Relaxed surfaces of Sc7Zr11B34HgBi (P3m1)

Miller indices refer to the conventional cell with roughly a = 3.2 Å, c = 68.1 Å. A slab's termination, or an adsorbate's site, needn't be the most stable one. Unless it was free, the lattice is the bulk crystal's, which may come from another functional.

A (10-13) slab (136 B, 4 Bi, 4 Hg, 28 Sc and 44 Zr atoms), relaxed in r2SCAN with the first 135 atoms held:
216
Lattice="3.1693 0 0 1.5847 68.5579 0 0 0 30.3019" pbc="T T F"
Sc 3.169 1.227 11.759
B 3.169 17.194 11.848
Zr 3.169 47.484 11.826
Zr 1.585 26.068 12
B 1.585 56.382 11.981
Hg 3.169 64.065 11.989
B 1.585 42.093 12.096
Zr 3.169 4.647 12.173
B 3.169 34.97 12.155
B 1.585 13.554 12.329
B 3.169 20.679 12.27
Sc 3.169 51.001 12.252
Sc 1.585 29.589 12.426
B 1.585 59.932 12.411
Bi 3.169 67.114 12.358
B 1.585 45.622 12.523
Sc 3.169 8.164 12.599
B 3.169 38.499 12.582
B 3.169 24.208 12.697
Zr 3.169 54.522 12.678
B 1.585 17.084 12.756
B 1.585 2.773 12.868
Zr 1.585 33.109 12.852
B 1.585 49.152 12.95
Zr 3.169 11.695 13.026
B 3.169 41.983 13.004
B 3.169 27.737 13.124
Zr 3.169 58.031 13.102
B 1.585 20.569 13.178
B 1.585 6.319 13.297
Zr 1.585 36.611 13.276
Zr 3.169 15.195 13.449
B 3.169 45.512 13.431
B 1.585 52.637 13.371
B 3.169 31.221 13.545
Sc 3.169 61.452 13.516
B 1.585 24.098 13.605
B 1.585 9.806 13.719
Sc 1.585 40.131 13.701
B 3.169 2.647 13.775
B 1.585 56.161 13.798
Sc 3.169 18.715 13.875
B 3.169 49.042 13.858
B 1.585 27.627 14.032
B 3.169 34.75 13.972
B 1.585 13.334 14.146
Zr 1.585 43.652 14.127
B 3.169 6.207 14.205
B 1.585 59.703 14.226
Zr 3.169 22.237 14.301
B 3.169 52.527 14.28
B 3.169 38.279 14.399
Sc 1.585 0.897 14.484
B 1.585 31.111 14.453
B 3.169 9.696 14.627
B 1.585 16.864 14.573
Zr 1.585 47.154 14.551
Zr 3.169 25.739 14.725
B 3.169 56.052 14.706
Hg 1.585 63.736 14.714
B 3.169 41.764 14.821
Zr 1.585 4.318 14.898
B 1.585 34.64 14.88
B 1.585 20.349 14.995
Sc 1.585 50.671 14.977
B 3.169 13.225 15.054
B 3.169 59.602 15.135
Bi 1.585 66.785 15.083
Sc 3.169 29.259 15.151
B 3.169 45.292 15.247
Sc 1.585 7.835 15.324
B 1.585 38.169 15.307
B 1.585 23.878 15.421
Zr 1.585 54.192 15.403
B 3.169 16.755 15.481
B 3.169 2.443 15.593
Zr 3.169 32.78 15.577
B 1.585 41.654 15.729
B 3.169 48.823 15.675
Zr 1.585 11.365 15.751
B 1.585 27.407 15.848
Zr 1.585 57.701 15.827
B 3.169 20.239 15.903
B 3.169 5.989 16.022
Zr 3.169 36.281 16
B 3.169 52.307 16.096
Zr 1.585 14.866 16.174
B 1.585 45.182 16.156
Sc 1.585 61.123 16.241
B 3.169 23.768 16.33
B 1.585 30.891 16.27
B 3.169 9.476 16.444
Sc 3.169 39.802 16.426
B 1.585 2.318 16.499
B 3.169 55.832 16.523
Sc 1.585 18.386 16.6
B 1.585 48.712 16.583
B 1.585 34.42 16.697
B 3.169 27.297 16.757
B 1.585 5.877 16.93
B 3.169 13.005 16.871
Zr 3.169 43.322 16.852
Zr 1.585 21.908 17.026
B 1.585 52.197 17.004
B 3.169 59.373 16.951
B 1.585 37.95 17.124
Sc 3.169 0.567 17.209
B 3.169 30.781 17.178
B 3.169 16.535 17.298
Zr 3.169 46.824 17.276
B 1.585 9.367 17.352
Zr 1.585 25.409 17.45
B 1.585 55.723 17.431
Hg 3.169 63.406 17.439
B 1.585 41.434 17.545
Zr 3.169 3.988 17.623
B 3.169 34.31 17.605
B 3.169 20.02 17.719
Sc 3.169 50.342 17.701
B 1.585 12.895 17.779
Bi 3.169 66.455 17.808
Sc 1.585 28.93 17.876
B 1.585 59.272 17.86
Sc 3.169 7.505 18.049
B 3.169 37.84 18.032
B 1.585 44.963 17.972
B 3.169 23.549 18.146
Zr 3.169 53.862 18.127
B 1.585 16.425 18.206
B 1.585 2.114 18.318
Zr 1.585 32.45 18.302
Zr 3.169 11.035 18.476
B 3.169 41.324 18.454
B 3.169 27.078 18.573
Zr 3.169 57.372 18.552
B 1.585 49.756 7.886
B 3.169 49.692 8.341
Zr 1.585 47.7 9.118
B 1.585 60.29 9.146
B 3.169 38.869 9.336
B 1.585 17.453 9.505
Sc 1.585 51.388 9.584
B 3.169 60.225 9.632
B 1.585 38.81 9.794
B 3.169 46.023 9.894
B 3.169 17.394 9.965
Zr 1.585 54.825 10.049
B 3.169 49.466 10.219
Zr 1.585 58.313 10.404
B 3.169 3.083 10.474
Zr 3.169 36.821 10.576
B 1.585 28.014 10.731
B 1.585 45.805 10.657
B 3.169 52.995 10.693
Zr 1.585 15.412 10.752
Sc 1.585 61.83 10.806
B 1.585 3.018 10.973
Sc 3.169 40.518 11.024
B 1.585 49.349 11.115
B 3.169 56.453 11.093
Sc 1.585 19.091 11.195
B 3.169 27.952 11.226
B 1.585 35.157 11.36
Zr 3.169 43.999 11.43
B 3.169 13.739 11.534
B 3.169 60.028 11.499
B 1.585 52.882 11.57
Zr 1.585 22.543 11.671
B 1.585 38.598 11.676
B 1.585 19.881 18.617
B 1.585 5.638 18.75
Zr 1.585 35.935 18.695
B 3.169 44.772 18.768
Zr 3.169 14.525 18.862
B 1.585 51.941 18.901
B 3.169 30.59 19.013
Sc 3.169 60.792 18.976
B 1.585 23.472 19.062
Sc 1.585 39.413 19.105
B 3.169 1.934 19.185
B 1.585 9.196 19.196
Sc 3.169 17.968 19.264
B 1.585 55.538 19.34
B 1.585 26.988 19.43
B 3.169 51.911 19.411
B 3.169 34.132 19.47
B 3.169 5.517 19.644
B 1.585 12.725 19.62
Zr 1.585 43.109 19.552
Zr 3.169 21.593 19.762
B 3.169 55.442 19.848
B 1.585 30.474 19.911
Sc 1.585 0.225 19.985
B 3.169 9.099 20.096
Zr 3.169 25.152 20.132
B 1.585 33.915 20.234
Zr 1.585 3.595 20.286
B 3.169 41.12 20.335
Hg 1.585 63.12 20.333
B 3.169 12.52 20.389
B 1.585 19.62 20.491
Sc 3.169 28.563 20.548
Sc 1.585 7.192 20.751
B 1.585 41.061 20.793
B 3.169 19.572 20.978
B 1.585 23.291 20.957
Zr 3.169 32.246 21.011
Bi 1.585 66.321 21.118
Zr 1.585 10.886 21.184
B 3.169 5.237 21.522
B 3.169 23.216 21.455
B 1.585 30.256 21.791
B 1.585 5.198 21.996
B 3.169 8.93 21.979
B 3.169 30.193 22.247
B 1.585 8.849 22.442

A (01-11) slab (136 B, 4 Bi, 4 Hg, 28 Sc and 44 Zr atoms), relaxed in r2SCAN with the first 103 atoms held:
216
Lattice="3.1693 0 0 -1.5847 68.117 0 0 0 28.596" pbc="T T F"
B 1.585 36.265 11.728
Zr 0 59.291 11.715
B 0 11.455 11.813
B 1.585 32.713 11.871
Zr 0 55.759 11.857
B 0 7.945 11.954
B 1.585 29.207 12.012
Sc 0 52.216 12
B 0 4.376 12.098
Zr 0 48.676 12.143
B 1.585 25.655 12.156
Bi 0 0.132 12.269
B 1.585 22.103 12.299
Zr 0 45.151 12.285
B 1.585 18.596 12.44
Sc 0 41.608 12.428
Hg 1.585 65.18 12.393
B 1.585 15.043 12.584
Zr 0 38.065 12.571
B 1.585 61.122 12.557
B 1.585 11.492 12.727
Zr 0 34.54 12.713
B 1.585 57.557 12.7
B 1.585 54.01 12.844
B 1.585 7.979 12.869
Sc 0 30.997 12.856
B 1.585 4.397 13.013
Zr 0 27.454 12.999
B 1.585 50.503 12.985
Zr 0 23.93 13.141
B 1.585 46.95 13.128
Sc 0 20.385 13.284
B 1.585 43.398 13.271
Zr 0 16.842 13.427
B 1.585 39.891 13.413
B 0 61.168 13.471
Zr 0 13.319 13.569
B 1.585 36.339 13.556
B 0 57.595 13.615
Sc 0 9.765 13.712
B 1.585 32.787 13.699
B 1.585 29.281 13.841
B 0 54.047 13.758
Zr 0 6.226 13.855
B 0 50.539 13.899
Sc 0 2.783 13.994
B 1.585 25.729 13.984
B 0 46.986 14.042
B 1.585 22.177 14.127
B 0 43.435 14.186
B 1.585 18.669 14.269
B 0 39.928 14.327
Sc 1.585 62.846 14.319
B 1.585 15.116 14.412
B 0 36.376 14.47
Zr 1.585 59.402 14.457
B 1.585 11.565 14.555
B 0 32.824 14.614
Zr 1.585 55.87 14.6
B 1.585 8.055 14.697
Sc 1.585 52.326 14.743
B 1.585 4.487 14.841
B 0 29.317 14.755
B 0 25.765 14.898
Zr 1.585 48.786 14.885
Bi 1.585 0.243 15.012
B 0 22.213 15.041
Zr 1.585 45.262 15.028
Hg 0 65.291 15.136
B 0 18.706 15.183
Sc 1.585 41.718 15.171
B 0 15.154 15.326
Zr 1.585 38.175 15.313
B 0 61.232 15.299
B 0 57.668 15.443
B 0 11.602 15.469
Zr 1.585 34.651 15.456
B 0 8.09 15.611
Sc 1.585 31.108 15.598
B 0 54.12 15.586
Zr 1.585 27.564 15.741
B 0 50.613 15.727
B 0 4.508 15.755
Zr 1.585 24.04 15.883
B 0 47.06 15.871
Sc 1.585 20.496 16.026
B 0 43.509 16.014
Zr 1.585 16.953 16.169
B 0 40.002 16.155
B 1.585 61.278 16.213
Zr 1.585 13.429 16.311
B 0 36.45 16.299
B 0 32.898 16.442
B 1.585 57.706 16.357
Sc 1.585 9.876 16.455
B 1.585 54.157 16.5
Zr 1.585 6.336 16.597
B 0 29.391 16.583
B 1.585 50.65 16.642
Sc 1.585 2.893 16.736
B 0 25.839 16.727
B 1.585 47.097 16.785
B 0 22.287 16.87
B 1.585 50.303 7.89
B 1.585 39.697 8.32
B 0 50.319 8.363
B 1.585 29.079 8.748
B 0 39.706 8.793
B 1.585 18.469 9.177
B 0 29.091 9.223
Zr 1.585 55.702 9.192
Sc 1.585 52.188 9.299
Zr 1.585 48.527 9.437
Zr 1.585 45.029 9.637
B 1.585 4.31 9.726
B 0 18.478 9.651
Sc 1.585 41.569 9.733
Zr 1.585 37.916 9.863
B 0 57.299 10.015
Zr 1.585 34.419 10.069
B 0 53.944 10.138
B 0 4.321 10.209
Sc 1.585 30.951 10.156
B 0 50.403 10.244
B 0 61.09 10.187
Zr 1.585 27.306 10.294
B 0 46.802 10.408
Zr 1.585 23.808 10.497
Sc 1.585 20.34 10.585
B 0 43.329 10.569
Zr 1.585 16.692 10.72
B 0 39.787 10.672
B 1.585 61.082 10.676
B 0 36.196 10.838
B 1.585 57.458 10.827
Zr 1.585 13.187 10.916
B 0 32.712 10.993
B 1.585 53.978 11.018
Sc 1.585 9.668 11.074
B 0 29.177 11.104
B 1.585 50.423 11.146
Zr 1.585 6.163 11.153
Sc 1.585 2.626 11.259
B 0 25.585 11.266
B 1.585 46.856 11.296
B 0 22.101 11.421
B 0 18.562 11.531
B 1.585 43.351 11.454
B 1.585 39.811 11.575
Sc 0 62.829 11.628
B 0 14.967 11.693
B 1.585 43.508 16.923
B 0 18.779 16.971
B 1.585 40.035 17.01
Sc 0 62.977 17.113
B 0 15.264 17.169
B 1.585 36.518 17.213
Zr 0 59.555 17.15
B 0 11.678 17.304
B 0 8.131 17.441
B 1.585 29.426 17.438
B 1.585 32.903 17.351
Sc 0 52.364 17.429
Zr 0 56.044 17.378
B 0 4.567 17.576
B 1.585 25.907 17.642
Zr 0 48.943 17.578
B 1.585 18.821 17.844
B 1.585 22.292 17.777
Zr 0 45.375 17.78
Sc 0 41.737 17.856
Zr 0 38.341 18.003
Hg 1.585 65.381 17.968
Bi 0 0.357 18.086
B 1.585 15.317 18.075
B 1.585 61.313 18.067
B 1.585 11.713 18.207
Zr 0 34.775 18.207
B 1.585 57.838 18.227
B 1.585 8.15 18.344
Sc 0 31.13 18.284
Zr 0 27.731 18.431
B 1.585 54.202 18.393
B 1.585 4.552 18.464
Zr 0 24.163 18.636
Sc 0 20.517 18.698
B 1.585 47.238 18.687
B 1.585 43.546 18.814
Zr 0 17.148 18.853
B 0 54.203 18.87
B 0 61.382 18.946
B 0 58.008 19.016
Zr 0 13.593 19.054
B 1.585 36.641 19.114
Sc 0 9.946 19.154
B 1.585 32.943 19.241
B 0 47.244 19.193
Zr 0 6.363 19.279
B 0 43.576 19.305
B 1.585 26.03 19.542
Sc 0 3.055 19.578
B 0 36.645 19.619
B 1.585 22.326 19.666
B 0 32.973 19.73
Zr 1.585 59.588 19.862
Sc 1.585 63.034 19.858
B 1.585 15.45 19.971
B 0 26.034 20.047
B 1.585 11.796 20.09
B 1.585 8.16 20.245
B 0 22.354 20.154
B 0 15.458 20.474
B 0 11.804 20.587
B 0 8.204 20.725
Hg 0 65.544 20.896
Bi 1.585 0.847 21.203

A (10-13) slab (136 B, 4 Bi, 4 Hg, 28 Sc and 44 Zr atoms), relaxed in r2SCAN with the first 132 atoms held:
216
Lattice="3.1693 0 0 1.5847 68.5579 0 0 0 30.2072" pbc="T T F"
Zr 3.169 12.354 11.83
B 1.585 49.812 11.754
B 3.169 28.396 11.927
Zr 3.169 58.69 11.906
B 1.585 21.228 11.982
B 1.585 6.978 12.101
Zr 1.585 37.27 12.079
B 3.169 46.171 12.235
B 1.585 53.296 12.175
Zr 3.169 15.855 12.253
B 3.169 31.88 12.349
Sc 3.169 62.112 12.32
B 1.585 24.757 12.409
B 1.585 10.465 12.523
Sc 1.585 40.791 12.505
B 3.169 3.306 12.578
B 1.585 56.821 12.601
Sc 3.169 19.375 12.679
B 3.169 49.701 12.662
B 1.585 28.286 12.836
B 3.169 35.409 12.776
B 1.585 13.994 12.95
Zr 1.585 44.311 12.931
B 3.169 6.866 13.009
B 1.585 60.362 13.03
Zr 3.169 22.897 13.105
B 3.169 53.186 13.083
B 3.169 38.939 13.203
Sc 1.585 1.556 13.288
B 1.585 31.77 13.257
B 3.169 10.356 13.431
B 1.585 17.524 13.377
Zr 1.585 47.813 13.355
Zr 3.169 26.398 13.529
B 3.169 56.712 13.51
Hg 1.585 64.395 13.518
B 3.169 42.423 13.624
Zr 1.585 4.977 13.702
B 1.585 35.299 13.684
B 1.585 21.009 13.798
Sc 1.585 51.331 13.78
B 3.169 13.884 13.858
B 3.169 60.261 13.939
Bi 1.585 67.444 13.887
Sc 3.169 29.918 13.955
Sc 1.585 8.494 14.127
B 1.585 38.829 14.111
B 3.169 45.952 14.051
B 1.585 24.537 14.225
Zr 1.585 54.851 14.206
B 3.169 17.414 14.285
B 3.169 3.103 14.397
Zr 3.169 33.439 14.381
B 1.585 42.313 14.533
B 3.169 49.482 14.478
Zr 1.585 12.024 14.555
Zr 1.585 58.361 14.631
B 3.169 20.898 14.707
B 1.585 28.067 14.652
B 3.169 6.648 14.826
Zr 3.169 36.941 14.804
B 3.169 52.967 14.9
Zr 1.585 15.525 14.978
B 1.585 45.842 14.96
Sc 1.585 61.782 15.045
B 3.169 24.427 15.134
B 1.585 31.551 15.074
B 3.169 10.136 15.248
Sc 3.169 40.461 15.23
B 1.585 2.977 15.303
B 3.169 56.491 15.326
Sc 1.585 19.045 15.404
B 1.585 49.372 15.387
B 1.585 35.08 15.501
B 3.169 27.956 15.561
B 1.585 6.536 15.734
B 3.169 13.664 15.675
Zr 3.169 43.981 15.656
Zr 1.585 22.567 15.83
B 1.585 52.856 15.808
B 3.169 60.033 15.755
B 1.585 38.609 15.928
Sc 3.169 1.227 16.013
B 3.169 31.441 15.982
B 3.169 17.194 16.102
Zr 3.169 47.484 16.08
B 1.585 10.026 16.156
B 1.585 56.382 16.235
Hg 3.169 64.065 16.243
Zr 1.585 26.068 16.254
B 1.585 42.093 16.349
Zr 3.169 4.647 16.427
B 3.169 34.97 16.409
B 3.169 20.679 16.523
Sc 3.169 51.001 16.505
B 1.585 13.554 16.583
Bi 3.169 67.114 16.612
Sc 1.585 29.589 16.68
B 1.585 59.932 16.664
B 3.169 38.499 16.836
B 1.585 45.622 16.776
Sc 3.169 8.164 16.852
Zr 3.169 54.522 16.931
B 1.585 17.084 17.01
B 3.169 24.208 16.95
B 1.585 2.773 17.122
Zr 1.585 33.109 17.106
B 1.585 49.152 17.203
Zr 3.169 11.695 17.279
B 3.169 41.983 17.258
B 1.585 20.569 17.431
B 3.169 27.737 17.377
Zr 3.169 58.031 17.356
Zr 1.585 36.611 17.529
B 1.585 6.319 17.551
B 1.585 52.637 17.625
Zr 3.169 15.195 17.703
B 3.169 45.512 17.684
B 3.169 31.221 17.799
Sc 3.169 61.452 17.77
B 1.585 24.098 17.858
B 3.169 2.647 18.028
B 1.585 9.806 17.973
Sc 1.585 40.131 17.955
Sc 3.169 18.715 18.129
B 3.169 49.042 18.111
B 1.585 56.161 18.051
B 3.169 34.75 18.226
B 1.585 27.627 18.285
Zr 1.585 43.652 18.381
B 3.169 6.207 18.459
B 1.585 59.703 18.48
B 1.585 14.53 7.821
B 3.169 14.45 8.312
B 1.585 18.196 8.307
Sc 1.585 9.056 8.764
B 3.169 18.146 8.79
Zr 1.585 12.572 9.138
B 3.169 50.072 9.411
Zr 1.585 16.164 9.512
B 3.169 7.457 9.554
B 1.585 28.676 9.585
B 3.169 10.731 9.86
B 1.585 50.012 9.87
Sc 1.585 19.797 10.018
B 3.169 28.61 10.057
B 3.169 14.271 10.202
B 1.585 7.205 10.296
Zr 1.585 23.204 10.477
B 3.169 60.629 10.637
B 1.585 10.654 10.721
B 3.169 17.887 10.658
Zr 3.169 48.027 10.656
Zr 1.585 26.682 10.835
B 1.585 39.215 10.81
Zr 3.169 5.27 10.979
B 1.585 14.182 11.103
B 3.169 21.372 11.12
Sc 3.169 51.71 11.1
B 1.585 60.561 11.143
Sc 1.585 30.297 11.276
B 3.169 39.154 11.305
B 1.585 46.36 11.441
Sc 3.169 8.84 11.484
B 3.169 24.831 11.52
B 1.585 17.762 11.553
Zr 3.169 55.156 11.576
B 1.585 3.59 11.769
Zr 1.585 33.744 11.75
B 3.169 9.738 18.521
B 3.169 52.499 18.521
Zr 3.169 22.258 18.567
B 3.169 38.288 18.623
B 1.585 31.085 18.698
Sc 1.585 0.847 18.757
Zr 1.585 47.132 18.774
Zr 3.169 25.796 18.937
B 3.169 56.089 18.968
Hg 1.585 63.744 19.013
B 1.585 34.677 19.141
B 3.169 41.791 19.091
Zr 1.585 4.423 19.156
Sc 1.585 50.586 19.17
B 1.585 20.324 19.324
Sc 3.169 29.185 19.342
B 3.169 59.644 19.362
B 1.585 38.195 19.495
B 3.169 45.333 19.551
Zr 1.585 54.205 19.668
B 3.169 2.469 19.826
B 3.169 20.289 19.83
B 1.585 23.948 19.761
Zr 3.169 32.799 19.842
Bi 1.585 66.79 19.821
B 1.585 41.676 19.989
Zr 1.585 57.761 20.037
Zr 3.169 36.362 20.203
B 3.169 23.867 20.264
B 1.585 45.115 20.314
B 3.169 52.235 20.398
Sc 1.585 61.133 20.493
B 1.585 2.286 20.592
B 1.585 30.827 20.571
Sc 3.169 39.761 20.618
B 1.585 52.188 20.887
B 3.169 55.907 20.861
B 1.585 34.501 21.034
B 3.169 30.779 21.059
Zr 3.169 43.444 21.091
B 1.585 55.83 21.36
B 3.169 34.426 21.532
Sc 3.169 0.992 21.732
B 1.585 41.453 21.867
Hg 3.169 63.428 21.918
B 3.169 41.388 22.323
Bi 3.169 67.031 22.9

A (10-12) slab (136 B, 4 Bi, 4 Hg, 28 Sc and 44 Zr atoms), relaxed in r2SCAN with the first 144 atoms held:
216
Lattice="3.1693 0 0 0 68.2827 0 0 0 30.9016" pbc="T T F"
B 1.585 56.793 11.715
Zr 1.585 12.404 11.807
B 1.585 35.479 11.832
Zr 0 47.896 11.916
B 0 3.483 12.005
B 1.585 60.357 12.003
Zr 1.585 15.918 12.09
B 1.585 39.022 12.118
B 0 28.363 12.176
Sc 0 51.427 12.201
B 0 7.043 12.292
Sc 1.585 19.453 12.375
B 1.585 42.521 12.4
Zr 0 54.962 12.486
B 0 10.544 12.575
Zr 1.585 22.989 12.661
B 0 35.405 12.744
B 1.585 46.063 12.686
Zr 0 58.486 12.77
B 1.585 3.393 12.916
B 0 14.087 12.86
Zr 1.585 26.504 12.944
B 0 38.948 13.03
B 1.585 49.608 12.972
Sc 0 61.921 13.047
B 0 17.631 13.146
B 1.585 6.967 13.204
Sc 1.585 30.039 13.229
B 0 42.447 13.312
B 1.585 53.106 13.254
B 0 21.13 13.428
B 1.585 10.471 13.487
Zr 1.585 33.574 13.514
B 1.585 56.645 13.539
B 0 45.99 13.598
Sc 0 1.673 13.695
B 0 24.673 13.714
B 1.585 14.014 13.772
Zr 1.585 37.09 13.798
B 1.585 60.201 13.826
B 0 49.534 13.884
Zr 0 5.107 13.972
B 0 28.217 14
B 1.585 17.558 14.058
Sc 1.585 40.624 14.083
B 0 53.033 14.166
Hg 1.585 64.25 14.153
Sc 0 8.638 14.257
B 1.585 21.056 14.34
B 0 31.715 14.282
Zr 1.585 44.159 14.368
Bi 1.585 67.311 14.4
Zr 0 12.183 14.543
B 0 56.573 14.451
B 1.585 24.599 14.626
B 0 35.258 14.568
B 1.585 3.262 14.741
Zr 1.585 47.675 14.652
B 0 60.137 14.739
Zr 0 15.698 14.826
B 1.585 28.143 14.912
B 0 38.801 14.854
Sc 1.585 51.207 14.936
B 1.585 6.822 15.028
Sc 0 19.232 15.111
B 0 42.3 15.136
B 1.585 31.641 15.194
Zr 1.585 54.741 15.221
B 1.585 10.324 15.31
Zr 0 22.768 15.396
B 0 45.843 15.422
B 1.585 35.184 15.48
Zr 1.585 58.265 15.506
B 1.585 13.866 15.596
B 0 3.173 15.652
Zr 0 26.284 15.68
B 0 49.387 15.708
B 1.585 38.728 15.766
Sc 1.585 61.7 15.783
B 0 6.746 15.94
B 1.585 17.411 15.882
Sc 0 29.818 15.965
B 1.585 42.226 16.048
B 0 52.886 15.99
B 0 10.25 16.222
B 1.585 20.909 16.164
Zr 0 33.353 16.25
B 1.585 45.769 16.334
B 0 56.425 16.275
Sc 1.585 1.452 16.431
B 0 13.793 16.508
B 1.585 24.453 16.45
Zr 0 36.869 16.534
B 1.585 49.313 16.619
B 0 59.98 16.562
Zr 1.585 4.887 16.708
B 1.585 27.996 16.736
B 0 17.337 16.794
Sc 0 40.403 16.819
B 1.585 52.812 16.902
Hg 0 64.029 16.888
Sc 1.585 8.418 16.993
B 1.585 31.494 17.018
B 0 20.836 17.076
Zr 0 43.938 17.104
Bi 0 67.091 17.135
B 1.585 56.352 17.187
Zr 1.585 11.963 17.278
B 1.585 35.037 17.304
B 0 24.379 17.362
Zr 0 47.454 17.387
B 0 3.042 17.477
B 1.585 59.916 17.475
Zr 1.585 15.477 17.562
B 0 27.922 17.648
B 1.585 38.581 17.59
Sc 0 50.986 17.672
B 0 6.602 17.764
Sc 1.585 19.012 17.847
B 0 31.42 17.93
B 1.585 42.079 17.872
B 0 10.103 18.046
Zr 0 54.521 17.957
Zr 1.585 22.548 18.132
B 0 34.964 18.216
B 1.585 45.622 18.157
Zr 0 58.044 18.241
B 0 13.646 18.332
B 1.585 2.952 18.387
Zr 1.585 26.063 18.416
B 0 38.507 18.501
Sc 0 61.48 18.519
B 0 17.19 18.618
B 1.585 6.526 18.676
Sc 1.585 29.598 18.701
B 1.585 52.665 18.726
B 0 42.006 18.784
B 0 20.689 18.9
B 1.585 10.03 18.958
Zr 1.585 33.133 18.986
B 1.585 56.204 19.011
B 0 45.548 19.069
Sc 0 1.231 19.167
B 0 24.232 19.186
B 1.585 50.008 7.888
B 0 49.963 8.345
B 1.585 60.587 8.73
Zr 1.585 48.003 9.2
B 0 60.54 9.216
Sc 1.585 51.708 9.519
B 1.585 3.752 9.633
B 0 39.191 9.776
Zr 1.585 55.16 9.846
B 0 46.36 10.044
B 0 3.686 10.116
Zr 1.585 58.659 10.062
B 1.585 39.148 10.232
B 0 49.813 10.231
Sc 1.585 62.195 10.324
B 1.585 14.277 10.432
B 0 53.357 10.563
B 1.585 17.82 10.735
B 1.585 46.173 10.816
B 0 56.828 10.825
Sc 1.585 1.865 10.925
B 0 14.199 10.943
Zr 0 37.177 11.079
B 1.585 49.731 11.13
B 0 60.42 11.089
Bi 0 67.58 11.119
B 0 17.809 11.245
Hg 0 64.566 11.197
Zr 1.585 5.387 11.287
Sc 0 40.906 11.393
B 1.585 53.28 11.444
Sc 1.585 8.864 11.631
B 1.585 28.398 11.633
Zr 0 44.398 11.659
B 1.585 13.615 19.219
Zr 1.585 36.63 19.241
B 0 52.631 19.283
Zr 0 4.622 19.382
B 0 27.783 19.443
B 1.585 17.082 19.484
Sc 1.585 40.122 19.509
B 0 56.162 19.579
Sc 0 8.204 19.701
B 1.585 20.582 19.802
B 0 31.303 19.77
Zr 1.585 43.851 19.823
Hg 1.585 63.844 19.784
Zr 0 11.817 19.973
B 1.585 24.193 20.103
B 0 34.858 20.085
Zr 0 15.277 20.198
B 1.585 27.724 20.317
Bi 1.585 67.073 20.36
Sc 0 18.702 20.518
B 1.585 6.295 20.561
B 1.585 31.222 20.672
B 0 41.879 20.67
B 1.585 9.961 20.845
Zr 0 22.338 20.878
B 1.585 34.672 20.859
B 0 6.28 21.044
Zr 0 25.919 21.097
B 1.585 41.836 21.126
B 0 9.897 21.326
Sc 0 29.334 21.377
B 1.585 20.394 21.68
Zr 0 33.035 21.701
B 1.585 24.091 22.001
B 0 20.362 22.167
B 0 24.036 22.5
B 1.585 31.075 22.557
B 0 31.029 23.015
